Relaxed surfaces of ScCo3Si2 (P6/mmm)

Miller indices refer to the conventional cell with roughly a = 5.0 Å, c = 3.5 Å. A slab's termination, or an adsorbate's site, needn't be the most stable one. Unless it was free, the lattice is the bulk crystal's, which may come from another functional.

A (11-21) slab with S added as an adsorbate (30 Co, 1 S, 10 Sc and 20 Si atoms), relaxed in RPBE with the first 35 atoms held:
61
Lattice="6.1908 0 0 0.0581 12.3814 0 0 0 25.2177" pbc="T T F"
Co 0.171 12.268 6.617
Si 2.233 6.015 7.03
Si 0.097 10.013 7
Si 2.383 12.34 7.024
Si 0.195 4.059 7.058
Co 1.022 1.903 7.328
Co 4.409 5.133 7.361
Co 1.125 7.969 7.378
Co 4.382 11.333 7.36
Sc 4.306 2.006 7.506
Sc 4.17 8.13 7.506
Co 2.152 4.092 8.214
Co 2.064 10.336 8.177
Co 3.067 6.262 9.233
Co 6.17 9.31 9.242
Sc 0.15 12.269 9.249
Co 3.07 0.012 9.267
Si 2.048 2.08 9.325
Co 6.187 3.151 9.256
Sc 0.121 6.122 9.304
Si 4.089 10.312 9.335
Si 4.125 4.203 9.365
Si 2.057 8.343 9.367
Co 4.132 2.068 10.327
Co 4.161 8.259 10.327
Si 4.118 0.01 11.359
Co 2.059 1.042 11.359
Si 6.191 2.073 11.359
Sc 2.073 4.137 11.359
Co 5.169 4.137 11.359
Si 4.147 6.2 11.359
Co 2.088 7.232 11.359
Si 6.22 8.264 11.359
Sc 2.102 10.328 11.359
Co 5.198 10.328 11.359
Co 6.187 6.219 12.369
Co 0.073 12.373 12.401
Si 0.056 10.254 13.348
Si 2.119 0.062 13.415
Co 1.009 2.101 13.389
Sc 4.117 2.16 13.437
Co 4.128 5.17 13.406
Si 2.045 6.119 13.384
Si 0.025 4.178 13.465
Co 1.133 8.224 13.477
Sc 4.044 8.317 13.454
Co 4.208 11.315 13.461
Co 2.056 10.41 14.466
Co 2.062 4.125 14.572
Sc 6.14 6.35 15.263
Sc 0.069 12.32 15.292
Co 3.173 0.197 15.446
Co 3.113 6.415 15.351
Co 6.061 9.268 15.37
Si 1.928 2.104 15.502
Co 5.963 3.026 15.45
Si 4.074 4.356 15.579
Si 4.027 10.383 15.618
Si 1.973 8.446 15.695
Co 4.166 8.247 16.255
S 4.656 1.521 16.391

A (11-21) slab with H added as an adsorbate (30 Co, 1 H, 10 Sc and 20 Si atoms), relaxed in r2SCAN with the first 35 atoms held:
61
Lattice="6.0942 0 0 0.0785 12.1881 0 0 0 25.0565" pbc="T T F"
Co 0.26 12.009 6.666
Si 0.15 9.767 6.947
Si 0.255 3.932 7.021
Si 2.274 5.868 6.991
Si 2.458 12.104 6.968
Co 1.052 1.808 7.326
Co 4.413 5.033 7.361
Co 1.133 7.772 7.377
Co 4.404 11.112 7.357
Sc 4.237 1.996 7.486
Sc 4.109 7.999 7.47
Co 2.037 10.182 8.131
Co 2.16 4 8.184
Co 3.026 0.013 9.209
Co 6.094 3.113 9.194
Co 3.016 6.179 9.17
Co 6.076 9.168 9.185
Sc 0.171 12.067 9.222
Si 2.007 2.042 9.295
Si 4.072 4.159 9.333
Sc 0.148 6.017 9.263
Si 2.035 8.233 9.317
Si 4.021 10.146 9.29
Co 4.069 2.038 10.263
Co 4.109 8.132 10.263
Si 4.05 0.013 11.278
Co 2.025 1.029 11.278
Si 6.094 2.045 11.278
Sc 2.044 4.076 11.278
Co 5.092 4.076 11.278
Si 4.089 6.107 11.278
Co 2.064 7.123 11.278
Si 6.133 8.139 11.278
Sc 2.084 10.17 11.278
Co 5.131 10.17 11.278
Co 6.092 0.024 12.243
Co 6.116 6.093 12.312
Si 6.097 3.974 13.224
Si 2.132 12.099 13.238
Sc 3.938 2.119 13.268
Si 2.08 6.125 13.285
Co 1.048 8.149 13.328
Sc 3.998 8.295 13.321
Si 0.164 10.223 13.257
Co 1.084 1.967 13.38
Co 4.074 5.025 13.368
Co 4.199 11.18 13.369
Co 1.904 4.161 14.371
Co 2.153 10.15 14.421
Sc 6.074 0.16 15.081
Sc 5.893 6.174 15.076
Co 2.963 0.395 15.174
Co 5.751 3.083 15.182
Co 5.868 9.265 15.177
Co 3.031 6.27 15.293
Si 3.804 4.114 15.517
Si 1.703 8.217 15.537
Si 1.8 2.285 15.565
Si 4.028 10.593 15.626
Co 3.888 8.347 15.873
H 4.192 6.816 16.349

A (11-21) slab with Cl added as an adsorbate (1 Cl, 30 Co, 10 Sc and 20 Si atoms), relaxed in r2SCAN with the first 35 atoms held:
61
Lattice="6.0942 0 0 0.0785 12.1881 0 0 0 25.0565" pbc="T T F"
Co 0.26 12.009 6.666
Si 0.15 9.767 6.947
Si 0.255 3.932 7.021
Si 2.274 5.868 6.991
Si 2.458 12.104 6.968
Co 1.052 1.808 7.326
Co 4.413 5.033 7.361
Co 1.133 7.772 7.377
Co 4.404 11.112 7.357
Sc 4.237 1.996 7.486
Sc 4.109 7.999 7.47
Co 2.037 10.182 8.131
Co 2.16 4 8.184
Co 3.026 0.013 9.209
Co 6.094 3.113 9.194
Co 3.016 6.179 9.17
Co 6.076 9.168 9.185
Sc 0.171 12.067 9.222
Si 2.007 2.042 9.295
Si 4.072 4.159 9.333
Sc 0.148 6.017 9.263
Si 2.035 8.233 9.317
Si 4.021 10.146 9.29
Co 4.069 2.038 10.263
Co 4.109 8.132 10.263
Si 4.05 0.013 11.278
Co 2.025 1.029 11.278
Si 6.094 2.045 11.278
Sc 2.044 4.076 11.278
Co 5.092 4.076 11.278
Si 4.089 6.107 11.278
Co 2.064 7.123 11.278
Si 6.133 8.139 11.278
Sc 2.084 10.17 11.278
Co 5.131 10.17 11.278
Co 6.091 6.131 12.274
Co 0.109 12.167 12.311
Si 2.017 6.016 13.248
Si 0.067 10.062 13.212
Si 2.12 0.101 13.309
Co 0.965 2.071 13.285
Sc 4.017 2.204 13.265
Si 0.029 4.126 13.347
Co 4.062 5.084 13.303
Sc 3.98 8.192 13.341
Co 1.145 8.092 13.383
Co 4.179 11.153 13.38
Co 2.021 10.292 14.317
Co 2.018 4.072 14.452
Sc 6.088 6.255 15.143
Sc 6.163 12.102 15.091
Co 3.021 6.365 15.183
Co 5.947 9.159 15.218
Co 3.088 0.2 15.343
Co 5.851 3.049 15.315
Si 1.85 2.073 15.358
Si 3.988 4.372 15.477
Si 3.931 10.221 15.495
Si 1.931 8.389 15.569
Co 4.099 8.111 16.076
Cl 4.719 1.365 16.526

A (11-21) slab with Cl added as an adsorbate (1 Cl, 30 Co, 10 Sc and 20 Si atoms), relaxed in r2SCAN with the first 35 atoms held:
61
Lattice="6.0942 0 0 0.0785 12.1881 0 0 0 25.0565" pbc="T T F"
Co 0.26 12.009 6.666
Si 0.15 9.767 6.947
Si 0.255 3.932 7.021
Si 2.274 5.868 6.991
Si 2.458 12.104 6.968
Co 1.052 1.808 7.326
Co 4.413 5.033 7.361
Co 1.133 7.772 7.377
Co 4.404 11.112 7.357
Sc 4.237 1.996 7.486
Sc 4.109 7.999 7.47
Co 2.037 10.182 8.131
Co 2.16 4 8.184
Co 3.026 0.013 9.209
Co 6.094 3.113 9.194
Co 3.016 6.179 9.17
Co 6.076 9.168 9.185
Sc 0.171 12.067 9.222
Si 2.007 2.042 9.295
Si 4.072 4.159 9.333
Sc 0.148 6.017 9.263
Si 2.035 8.233 9.317
Si 4.021 10.146 9.29
Co 4.069 2.038 10.263
Co 4.109 8.132 10.263
Si 4.05 0.013 11.278
Co 2.025 1.029 11.278
Si 6.094 2.045 11.278
Sc 2.044 4.076 11.278
Co 5.092 4.076 11.278
Si 4.089 6.107 11.278
Co 2.064 7.123 11.278
Si 6.133 8.139 11.278
Sc 2.084 10.17 11.278
Co 5.131 10.17 11.278
Co 6.096 6.133 12.287
Co 0.084 12.183 12.31
Si 2.067 0.082 13.284
Co 0.983 2.06 13.314
Sc 4.011 2.148 13.276
Si 6.114 4.114 13.298
Co 4.072 5.09 13.334
Si 2.024 6.065 13.282
Sc 4.039 8.153 13.326
Si 6.123 10.114 13.255
Co 4.139 11.181 13.342
Co 1.092 8.116 13.366
Co 2.001 10.294 14.322
Co 1.987 4.093 14.425
Sc 5.967 0.073 15.064
Co 5.897 3.057 15.228
Co 3.062 6.256 15.224
Co 6.025 9.158 15.235
Co 3.056 0.176 15.252
Sc 6.065 6.19 15.278
Si 1.944 2.102 15.428
Si 3.948 4.117 15.449
Si 3.972 10.186 15.443
Si 2.086 8.346 15.459
Co 4.183 8.076 16.211
Cl 5.402 6.885 17.588

A (11-21) slab (30 Co, 10 Sc and 20 Si atoms), relaxed in r2SCAN with the first 35 atoms held:
60
Lattice="6.0942 0 0 0.0785 12.1881 0 0 0 25.0565" pbc="T T F"
Co 0.26 12.009 6.666
Si 0.15 9.767 6.947
Si 0.255 3.932 7.021
Si 2.274 5.868 6.991
Si 2.458 12.104 6.968
Co 1.052 1.808 7.326
Co 4.413 5.033 7.361
Co 1.133 7.772 7.377
Co 4.404 11.112 7.357
Sc 4.237 1.996 7.486
Sc 4.109 7.999 7.47
Co 2.037 10.182 8.131
Co 2.16 4 8.184
Co 3.026 0.013 9.209
Co 6.094 3.113 9.194
Co 3.016 6.179 9.17
Co 6.076 9.168 9.185
Sc 0.171 12.067 9.222
Si 2.007 2.042 9.295
Si 4.072 4.159 9.333
Sc 0.148 6.017 9.263
Si 2.035 8.233 9.317
Si 4.021 10.146 9.29
Co 4.069 2.038 10.263
Co 4.109 8.132 10.263
Si 4.05 0.013 11.278
Co 2.025 1.029 11.278
Si 6.094 2.045 11.278
Sc 2.044 4.076 11.278
Co 5.092 4.076 11.278
Si 4.089 6.107 11.278
Co 2.064 7.123 11.278
Si 6.133 8.139 11.278
Sc 2.084 10.17 11.278
Co 5.131 10.17 11.278
Co 6.094 0.016 12.25
Co 6.123 6.09 12.299
Si 6.11 3.978 13.223
Si 2.138 12.1 13.234
Sc 3.939 2.129 13.293
Si 2.09 6.112 13.262
Co 1.06 8.137 13.344
Sc 4.001 8.273 13.326
Si 0.153 10.198 13.261
Co 1.077 1.964 13.388
Co 4.09 5.035 13.362
Co 4.197 11.176 13.371
Co 1.929 4.151 14.368
Co 2.136 10.152 14.418
Sc 6.088 0.143 15.082
Sc 5.949 6.15 15.065
Co 2.954 0.383 15.172
Co 5.77 3.116 15.196
Co 3.043 6.345 15.231
Co 5.857 9.233 15.194
Si 3.835 4.218 15.533
Si 1.816 2.285 15.567
Si 1.706 8.234 15.586
Si 4.017 10.582 15.609
Co 3.907 8.334 15.875

A (20-21) slab (30 Co, 10 Sc and 20 Si atoms), relaxed in r2SCAN with the first 18 atoms held:
60
Lattice="8.5906 0 0 -2.9007 9.5531 0 0 0 24.0923" pbc="T T F"
Si 1.395 3.032 10.514
Si -0.056 7.808 10.514
Sc 5.69 1.728 11.127
Sc 4.24 6.504 11.127
Si 1.395 0.423 11.74
Si -0.056 5.2 11.74
Co 2.817 2.16 12.046
Co 2.092 4.548 12.046
Co 6.387 4.548 12.046
Co 1.367 6.936 12.046
Co 0.642 9.324 12.046
Co 4.937 9.324 12.046
Si 4.24 3.896 12.353
Si 2.789 8.672 12.353
Sc -0.056 2.592 12.965
Sc -1.506 7.368 12.965
Si 4.24 1.287 13.578
Si 2.789 6.064 13.578
Sc 0.186 0.063 7.88
Si 2.889 3.442 7.983
Si 1.493 8.359 7.957
Co 0.849 2.703 8.414
Co -0.651 7.802 8.411
Co 5.772 0.531 8.531
Si 7.192 2.335 8.491
Co 4.946 2.697 8.542
Co 4.118 5.277 8.515
Si 5.795 6.858 8.538
Co 3.578 7.536 8.487
Sc 3.004 0.903 9.387
Sc 1.521 5.686 9.37
Si 5.753 4.38 9.769
Si 4.203 9.069 9.969
Co -0.096 1.287 10.198
Co -0.735 3.672 10.197
Co 3.547 3.694 10.23
Co -1.458 6.104 10.199
Co -2.235 8.445 10.207
Co 2.064 8.439 10.194
Co 2.12 0.657 13.898
Co 6.419 0.651 13.885
Co 5.642 2.992 13.893
Co 0.637 5.402 13.862
Co 4.919 5.423 13.895
Co 4.28 7.809 13.894
Si 8.572 0.027 14.123
Si 7.021 4.716 14.324
Sc 2.663 3.41 14.722
Sc 1.179 8.193 14.706
Co -0.762 6.399 15.55
Co 0.606 1.56 15.605
Si 6.979 2.238 15.555
Co 0.066 3.818 15.577
Si 5.582 6.761 15.601
Co -1.588 8.565 15.561
Co 4.835 1.293 15.682
Co 3.335 6.393 15.678
Si 2.691 0.737 16.135
Si 1.295 5.654 16.109
Sc 3.998 9.033 16.213

A (20-21) slab with H added as an adsorbate (30 Co, 1 H, 10 Sc and 20 Si atoms), relaxed in r2SCAN with the first 33 atoms held:
61
Lattice="8.5906 0 0 -2.9007 9.5531 0 0 0 24.0923" pbc="T T F"
Sc 0.186 0.063 6.63
Si 2.889 3.442 6.733
Si 1.493 8.359 6.707
Si 7.192 2.335 7.241
Co 0.849 2.703 7.164
Co 3.578 7.536 7.237
Co -0.651 7.802 7.161
Co 5.772 0.531 7.281
Co 4.946 2.697 7.292
Co 4.118 5.277 7.265
Si 5.795 6.858 7.288
Sc 3.004 0.903 8.137
Sc 1.521 5.686 8.12
Si 5.753 4.38 8.519
Si 4.203 9.069 8.719
Co -0.096 1.287 8.948
Co -0.735 3.672 8.947
Co -1.458 6.104 8.949
Co 2.064 8.439 8.944
Co 3.547 3.694 8.98
Co -2.235 8.445 8.957
Si 1.395 3.032 9.264
Si -0.056 7.808 9.264
Sc 5.69 1.728 9.877
Sc 4.24 6.504 9.877
Si 1.395 0.423 10.49
Si -0.056 5.2 10.49
Co 2.817 2.16 10.796
Co 2.092 4.548 10.796
Co 6.387 4.548 10.796
Co 1.367 6.936 10.796
Co 0.642 9.324 10.796
Co 4.937 9.324 10.796
Si 4.236 3.91 11.099
Si 2.792 8.684 11.168
Sc -0.123 2.627 11.745
Sc -1.546 7.285 11.734
Si 4.331 1.242 12.261
Si 2.77 6.109 12.318
Co 0.618 5.398 12.615
Co 4.896 5.429 12.64
Co 2.197 0.659 12.683
Co 6.521 0.706 12.667
Co 5.588 3.015 12.663
Co 4.301 7.821 12.67
Si 0.071 0.004 12.796
Si 6.986 4.724 13.12
Sc 2.698 3.387 13.452
Sc 1.169 8.214 13.529
Co 0.46 1.562 14.296
Co 0.026 3.819 14.34
Co -0.753 6.414 14.323
Co -1.603 8.563 14.328
Co 4.75 1.213 14.417
Si 6.852 2.306 14.371
Co 3.341 6.352 14.417
Si 5.588 6.736 14.359
Si 2.514 0.85 14.914
Si 1.3 5.622 14.854
Sc 4.116 9.09 14.949
H 2.033 9.431 15.21

A (20-21) slab with H added as an adsorbate (30 Co, 1 H, 10 Sc and 20 Si atoms), relaxed in r2SCAN with the first 33 atoms held:
61
Lattice="8.5906 0 0 -2.9007 9.5531 0 0 0 24.0923" pbc="T T F"
Sc 0.186 0.063 6.63
Si 2.889 3.442 6.733
Si 1.493 8.359 6.707
Si 7.192 2.335 7.241
Co 0.849 2.703 7.164
Co 3.578 7.536 7.237
Co -0.651 7.802 7.161
Co 5.772 0.531 7.281
Co 4.946 2.697 7.292
Co 4.118 5.277 7.265
Si 5.795 6.858 7.288
Sc 3.004 0.903 8.137
Sc 1.521 5.686 8.12
Si 5.753 4.38 8.519
Si 4.203 9.069 8.719
Co -0.096 1.287 8.948
Co -0.735 3.672 8.947
Co -1.458 6.104 8.949
Co 2.064 8.439 8.944
Co 3.547 3.694 8.98
Co -2.235 8.445 8.957
Si 1.395 3.032 9.264
Si -0.056 7.808 9.264
Sc 5.69 1.728 9.877
Sc 4.24 6.504 9.877
Si 1.395 0.423 10.49
Si -0.056 5.2 10.49
Co 2.817 2.16 10.796
Co 2.092 4.548 10.796
Co 6.387 4.548 10.796
Co 1.367 6.936 10.796
Co 0.642 9.324 10.796
Co 4.937 9.324 10.796
Si 4.246 3.881 11.105
Si 2.796 8.674 11.168
Sc -0.119 2.638 11.748
Sc -1.548 7.299 11.728
Si 4.331 1.246 12.245
Si 2.773 6.113 12.328
Co 5.655 2.993 12.643
Co 0.613 5.418 12.614
Co 4.34 7.811 12.65
Co 2.203 0.674 12.694
Co 6.499 0.674 12.688
Co 4.857 5.39 12.66
Si 0.077 0.019 12.793
Si 6.976 4.747 13.106
Sc 2.713 3.378 13.456
Sc 1.19 8.22 13.543
Co 0.488 1.529 14.334
Co -0.001 3.758 14.291
Co -0.751 6.392 14.338
Co -1.627 8.514 14.309
Co 4.694 1.319 14.384
Si 6.841 2.249 14.418
Si 5.567 6.684 14.355
Co 3.27 6.479 14.456
Si 1.273 5.505 14.829
Si 2.564 0.745 14.942
Sc 4.17 9.076 14.961
H 2.637 7.66 15.253

A (20-21) slab with Cl added as an adsorbate (1 Cl, 30 Co, 10 Sc and 20 Si atoms), relaxed in r2SCAN with the first 33 atoms held:
61
Lattice="8.5906 0 0 -2.9007 9.5531 0 0 0 24.0923" pbc="T T F"
Sc 0.186 0.063 6.63
Si 2.889 3.442 6.733
Si 1.493 8.359 6.707
Si 7.192 2.335 7.241
Co 0.849 2.703 7.164
Co 3.578 7.536 7.237
Co -0.651 7.802 7.161
Co 5.772 0.531 7.281
Co 4.946 2.697 7.292
Co 4.118 5.277 7.265
Si 5.795 6.858 7.288
Sc 3.004 0.903 8.137
Sc 1.521 5.686 8.12
Si 5.753 4.38 8.519
Si 4.203 9.069 8.719
Co -0.096 1.287 8.948
Co -0.735 3.672 8.947
Co -1.458 6.104 8.949
Co 2.064 8.439 8.944
Co 3.547 3.694 8.98
Co -2.235 8.445 8.957
Si 1.395 3.032 9.264
Si -0.056 7.808 9.264
Sc 5.69 1.728 9.877
Sc 4.24 6.504 9.877
Si 1.395 0.423 10.49
Si -0.056 5.2 10.49
Co 2.817 2.16 10.796
Co 2.092 4.548 10.796
Co 6.387 4.548 10.796
Co 1.367 6.936 10.796
Co 0.642 9.324 10.796
Co 4.937 9.324 10.796
Si 4.248 3.88 11.094
Si 2.791 8.684 11.191
Sc -0.135 2.638 11.74
Sc -1.525 7.3 11.719
Si 4.352 1.23 12.237
Si 2.729 6.112 12.39
Co 5.647 3.002 12.638
Co 0.57 5.41 12.583
Co 2.222 0.67 12.69
Co 6.516 0.683 12.734
Co 4.826 5.393 12.654
Co 4.308 7.811 12.683
Si -2.801 9.549 12.77
Si 6.942 4.762 13.12
Sc 2.751 3.341 13.44
Sc 1.209 8.255 13.606
Co 0.46 1.536 14.295
Co -0.027 3.746 14.263
Co -0.707 6.393 14.335
Si 5.636 6.704 14.288
Co -1.565 8.531 14.306
Co 4.648 1.387 14.38
Si 6.81 2.264 14.436
Co 3.344 6.416 14.526
Si 1.309 5.434 14.738
Si 2.51 0.833 14.945
Sc 4.392 9.128 15.031
Cl 2.576 7.919 16.113

A (20-21) slab (30 Co, 10 Sc and 20 Si atoms), relaxed in r2SCAN with the first 33 atoms held:
60
Lattice="8.5906 0 0 -2.9007 9.5531 0 0 0 24.0923" pbc="T T F"
Sc 0.186 0.063 6.63
Si 2.889 3.442 6.733
Si 1.493 8.359 6.707
Si 7.192 2.335 7.241
Co 0.849 2.703 7.164
Co 3.578 7.536 7.237
Co -0.651 7.802 7.161
Co 5.772 0.531 7.281
Co 4.946 2.697 7.292
Co 4.118 5.277 7.265
Si 5.795 6.858 7.288
Sc 3.004 0.903 8.137
Sc 1.521 5.686 8.12
Si 5.753 4.38 8.519
Si 4.203 9.069 8.719
Co -0.096 1.287 8.948
Co -0.735 3.672 8.947
Co -1.458 6.104 8.949
Co 2.064 8.439 8.944
Co 3.547 3.694 8.98
Co -2.235 8.445 8.957
Si 1.395 3.032 9.264
Si -0.056 7.808 9.264
Sc 5.69 1.728 9.877
Sc 4.24 6.504 9.877
Si 1.395 0.423 10.49
Si -0.056 5.2 10.49
Co 2.817 2.16 10.796
Co 2.092 4.548 10.796
Co 6.387 4.548 10.796
Co 1.367 6.936 10.796
Co 0.642 9.324 10.796
Co 4.937 9.324 10.796
Si 4.238 3.904 11.11
Si 2.797 8.667 11.151
Sc -0.117 2.628 11.743
Sc -1.565 7.292 11.736
Si 4.306 1.252 12.263
Si 2.781 6.104 12.316
Co 5.637 2.994 12.635
Co 0.625 5.401 12.615
Co 4.904 5.423 12.646
Co 2.172 0.672 12.677
Co 6.474 0.675 12.659
Co 4.31 7.817 12.665
Si 0.04 0.026 12.826
Si 6.995 4.714 13.115
Sc 2.671 3.387 13.456
Sc 1.143 8.203 13.478
Co 0.544 1.552 14.344
Co 0.046 3.81 14.337
Co -0.769 6.394 14.319
Co -1.623 8.55 14.319
Co 4.762 1.295 14.395
Si 6.911 2.266 14.357
Co 3.321 6.388 14.423
Si 5.571 6.73 14.378
Si 2.623 0.736 14.924
Si 1.288 5.636 14.857
Sc 4.044 9.056 14.945

A (11-21) slab with S added as an adsorbate (30 Co, 1 S, 10 Sc and 20 Si atoms), relaxed in r2SCAN with the first 35 atoms held:
61
Lattice="6.0942 0 0 0.0785 12.1881 0 0 0 25.0565" pbc="T T F"
Co 0.26 12.009 6.666
Si 0.15 9.767 6.947
Si 0.255 3.932 7.021
Si 2.274 5.868 6.991
Si 2.458 12.104 6.968
Co 1.052 1.808 7.326
Co 4.413 5.033 7.361
Co 1.133 7.772 7.377
Co 4.404 11.112 7.357
Sc 4.237 1.996 7.486
Sc 4.109 7.999 7.47
Co 2.037 10.182 8.131
Co 2.16 4 8.184
Co 3.026 0.013 9.209
Co 6.094 3.113 9.194
Co 3.016 6.179 9.17
Co 6.076 9.168 9.185
Sc 0.171 12.067 9.222
Si 2.007 2.042 9.295
Si 4.072 4.159 9.333
Sc 0.148 6.017 9.263
Si 2.035 8.233 9.317
Si 4.021 10.146 9.29
Co 4.069 2.038 10.263
Co 4.109 8.132 10.263
Si 4.05 0.013 11.278
Co 2.025 1.029 11.278
Si 6.094 2.045 11.278
Sc 2.044 4.076 11.278
Co 5.092 4.076 11.278
Si 4.089 6.107 11.278
Co 2.064 7.123 11.278
Si 6.133 8.139 11.278
Sc 2.084 10.17 11.278
Co 5.131 10.17 11.278
Co 6.091 6.133 12.263
Co 0.094 12.178 12.316
Si 6.15 10.076 13.222
Si 2.093 0.084 13.298
Co 0.987 2.079 13.281
Sc 4.052 2.152 13.327
Si 0.032 4.133 13.347
Co 4.066 5.097 13.296
Si 2.013 6.022 13.259
Sc 3.977 8.189 13.338
Co 1.128 8.094 13.373
Co 4.162 11.144 13.362
Co 2.009 10.277 14.316
Co 2.024 4.081 14.448
Sc 6.077 6.256 15.141
Co 3.044 6.361 15.192
Co 5.946 9.143 15.22
Sc 0.097 12.099 15.16
Co 3.094 0.205 15.306
Co 5.86 3.019 15.302
Si 1.874 2.097 15.362
Si 3.991 4.34 15.447
Si 3.923 10.222 15.48
Si 1.935 8.373 15.56
Co 4.1 8.122 16.094
S 4.571 1.517 16.18

A (11-21) slab with S added as an adsorbate (30 Co, 1 S, 10 Sc and 20 Si atoms), relaxed in r2SCAN with the first 35 atoms held:
61
Lattice="6.0942 0 0 0.0785 12.1881 0 0 0 25.0565" pbc="T T F"
Co 0.26 12.009 6.666
Si 0.15 9.767 6.947
Si 0.255 3.932 7.021
Si 2.274 5.868 6.991
Si 2.458 12.104 6.968
Co 1.052 1.808 7.326
Co 4.413 5.033 7.361
Co 1.133 7.772 7.377
Co 4.404 11.112 7.357
Sc 4.237 1.996 7.486
Sc 4.109 7.999 7.47
Co 2.037 10.182 8.131
Co 2.16 4 8.184
Co 3.026 0.013 9.209
Co 6.094 3.113 9.194
Co 3.016 6.179 9.17
Co 6.076 9.168 9.185
Sc 0.171 12.067 9.222
Si 2.007 2.042 9.295
Si 4.072 4.159 9.333
Sc 0.148 6.017 9.263
Si 2.035 8.233 9.317
Si 4.021 10.146 9.29
Co 4.069 2.038 10.263
Co 4.109 8.132 10.263
Si 4.05 0.013 11.278
Co 2.025 1.029 11.278
Si 6.094 2.045 11.278
Sc 2.044 4.076 11.278
Co 5.092 4.076 11.278
Si 4.089 6.107 11.278
Co 2.064 7.123 11.278
Si 6.133 8.139 11.278
Sc 2.084 10.17 11.278
Co 5.131 10.17 11.278
Co 6.086 0.037 12.238
Co 0.045 6.08 12.323
Sc 3.933 2.102 13.227
Si 6.089 3.957 13.213
Co 0.995 8.198 13.261
Si 0.16 10.274 13.301
Si 2.115 12.094 13.252
Co 1.103 1.974 13.37
Co 4.064 5.031 13.388
Si 2.103 6.208 13.37
Sc 4.064 8.326 13.352
Co 4.19 11.21 13.355
Co 1.898 4.178 14.353
Co 2.157 10.16 14.454
Sc 6.075 0.211 15.099
Sc 5.951 6.023 15.144
Co 2.998 0.442 15.166
Co 5.739 3.028 15.158
Co 5.899 9.239 15.2
Si 1.777 8.108 15.325
Si 3.787 3.984 15.505
Co 3.093 6.174 15.456
Si 1.782 2.3 15.562
Si 4.052 10.632 15.6
Co 3.821 8.472 15.996
S 4.561 6.806 17.02

A (20-21) slab with S added as an adsorbate (30 Co, 1 S, 10 Sc and 20 Si atoms), relaxed in r2SCAN with the first 33 atoms held:
61
Lattice="8.5906 0 0 -2.9007 9.5531 0 0 0 24.0923" pbc="T T F"
Sc 0.186 0.063 6.63
Si 2.889 3.442 6.733
Si 1.493 8.359 6.707
Si 7.192 2.335 7.241
Co 0.849 2.703 7.164
Co 3.578 7.536 7.237
Co -0.651 7.802 7.161
Co 5.772 0.531 7.281
Co 4.946 2.697 7.292
Co 4.118 5.277 7.265
Si 5.795 6.858 7.288
Sc 3.004 0.903 8.137
Sc 1.521 5.686 8.12
Si 5.753 4.38 8.519
Si 4.203 9.069 8.719
Co -0.096 1.287 8.948
Co -0.735 3.672 8.947
Co -1.458 6.104 8.949
Co 2.064 8.439 8.944
Co 3.547 3.694 8.98
Co -2.235 8.445 8.957
Si 1.395 3.032 9.264
Si -0.056 7.808 9.264
Sc 5.69 1.728 9.877
Sc 4.24 6.504 9.877
Si 1.395 0.423 10.49
Si -0.056 5.2 10.49
Co 2.817 2.16 10.796
Co 2.092 4.548 10.796
Co 6.387 4.548 10.796
Co 1.367 6.936 10.796
Co 0.642 9.324 10.796
Co 4.937 9.324 10.796
Si 4.24 3.9 11.094
Si 2.794 8.689 11.167
Sc -0.143 2.63 11.729
Sc -1.611 7.26 11.696
Si 4.348 1.199 12.305
Si 2.729 6.119 12.401
Co 0.565 5.393 12.593
Co 4.324 7.829 12.643
Co 2.2 0.653 12.655
Co 6.55 0.705 12.666
Co 5.565 2.992 12.673
Co 4.818 5.403 12.677
Si 0.093 0.005 12.772
Si 6.926 4.711 13.145
Sc 2.713 3.349 13.428
Sc 1.059 8.163 13.441
Co 0.522 1.582 14.26
Co 0.022 3.796 14.303
Co -0.774 6.369 14.337
Si 5.56 6.741 14.323
Co -1.571 8.536 14.287
Si 6.866 2.288 14.351
Co 4.834 1.081 14.482
Co 3.251 6.678 14.531
Si 1.311 5.546 14.767
Si 2.542 0.828 14.888
Sc 4.462 9.208 15.077
S 2.223 8.531 15.662

A (11-21) slab with N added as an adsorbate (30 Co, 1 N, 10 Sc and 20 Si atoms), relaxed in r2SCAN with the first 35 atoms held:
61
Lattice="6.0942 0 0 0.0785 12.1881 0 0 0 25.0565" pbc="T T F"
Co 0.26 12.009 6.666
Si 0.15 9.767 6.947
Si 0.255 3.932 7.021
Si 2.274 5.868 6.991
Si 2.458 12.104 6.968
Co 1.052 1.808 7.326
Co 4.413 5.033 7.361
Co 1.133 7.772 7.377
Co 4.404 11.112 7.357
Sc 4.237 1.996 7.486
Sc 4.109 7.999 7.47
Co 2.037 10.182 8.131
Co 2.16 4 8.184
Co 3.026 0.013 9.209
Co 6.094 3.113 9.194
Co 3.016 6.179 9.17
Co 6.076 9.168 9.185
Sc 0.171 12.067 9.222
Si 2.007 2.042 9.295
Si 4.072 4.159 9.333
Sc 0.148 6.017 9.263
Si 2.035 8.233 9.317
Si 4.021 10.146 9.29
Co 4.069 2.038 10.263
Co 4.109 8.132 10.263
Si 4.05 0.013 11.278
Co 2.025 1.029 11.278
Si 6.094 2.045 11.278
Sc 2.044 4.076 11.278
Co 5.092 4.076 11.278
Si 4.089 6.107 11.278
Co 2.064 7.123 11.278
Si 6.133 8.139 11.278
Sc 2.084 10.17 11.278
Co 5.131 10.17 11.278
Co 6.079 0.023 12.263
Co 0.052 6.077 12.311
Sc 3.912 2.145 13.243
Si 6.103 3.946 13.201
Si 2.119 12.104 13.248
Si 2.126 6.171 13.294
Co 1.043 8.17 13.288
Sc 4 8.298 13.272
Si 0.129 10.224 13.335
Co 1.104 1.98 13.398
Co 4.103 5.023 13.364
Co 4.17 11.181 13.362
Co 1.904 4.22 14.354
Co 2.079 10.208 14.515
Sc 6.08 0.283 15.076
Co 2.978 0.529 15.146
Sc 5.988 6.054 15.087
Co 5.73 3.113 15.178
Co 3.207 6.417 15.246
Co 5.693 9.022 15.194
Si 3.795 4.184 15.516
Si 1.623 8.185 15.462
Si 1.781 2.378 15.594
N 4.573 7.597 15.563
Si 4.038 10.763 15.626
Co 3.496 8.765 16.219
